Relaxed crystal structures

K2PtP2 (Cmcm), relaxed in r2SCAN:
{"group": "Cmcm", "cell": {"a": 5.882, "b": 13.7, "c": 6.319}, "sites": [["K", "4c", 0, 0.695, 0.25], ["K", "4c", 0, 0.3705, 0.25], ["Pt", "4c", 0, 0.9754, 0.25], ["P", "8f", 0, 0.1264, 0.0587]]}

KTa(PO4)2 (C2/m), relaxed in r2SCAN:
{"group": "C2/m", "cell": {"a": 8.668, "b": 5.212, "c": 10.304, "beta": 127.33}, "sites": [["K", "2c", 0, 0, 0.5], ["Ta", "2a", 0, 0, 0], ["P", "4i", 0.4942, 0, 0.2066], ["O", "4i", 0.2689, 0, 0.0808], ["O", "4i", 0.5685, 0, 0.3789], ["O", "8j", 0.5639, 0.236, 0.1623]]}

KNb(PO4)2 (C2/m), relaxed in r2SCAN:
{"group": "C2/m", "cell": {"a": 8.546, "b": 5.254, "c": 8.037, "beta": 93.23}, "sites": [["K", "2c", 0, 0, 0.5], ["Nb", "2a", 0, 0, 0], ["P", "4i", 0.3591, 0, 0.2118], ["O", "4i", 0.2181, 0, 0.0793], ["O", "4i", 0.3131, 0, 0.3859], ["O", "8j", 0.4588, 0.2367, 0.1681]]}

KSb(PO4)2 (C2/m), relaxed in r2SCAN:
{"group": "C2/m", "cell": {"a": 8.111, "b": 5.199, "c": 8.08, "beta": 94.61}, "sites": [["K", "2c", 0, 0, 0.5], ["Sb", "2a", 0, 0, 0], ["P", "4i", 0.3693, 0, 0.2006], ["O", "4i", 0.2394, 0, 0.0479], ["O", "4i", 0.3085, 0, 0.3675], ["O", "8j", 0.4815, 0.2408, 0.1752]]}

KSb(PO4)2 (C2/m), relaxed in r2SCAN:
{"group": "C2/m", "cell": {"a": 8.219, "b": 5.169, "c": 10.073, "beta": 126.43}, "sites": [["K", "2c", 0, 0, 0.5], ["Sb", "2a", 0, 0, 0], ["P", "4i", 0.4952, 0, 0.1976], ["O", "4i", 0.2681, 0, 0.0482], ["O", "4i", 0.5462, 0, 0.3648], ["O", "8j", 0.5919, 0.2392, 0.1726]]}

KW(PO4)2 (C2/m), relaxed in r2SCAN:
{"group": "C2/m", "cell": {"a": 8.328, "b": 5.265, "c": 7.954, "beta": 94.03}, "sites": [["K", "2c", 0, 0, 0.5], ["W", "2a", 0, 0, 0], ["P", "4i", 0.3638, 0, 0.2026], ["O", "4i", 0.2299, 0, 0.0547], ["O", "4i", 0.3068, 0, 0.3739], ["O", "8j", 0.4705, 0.237, 0.1698]]}
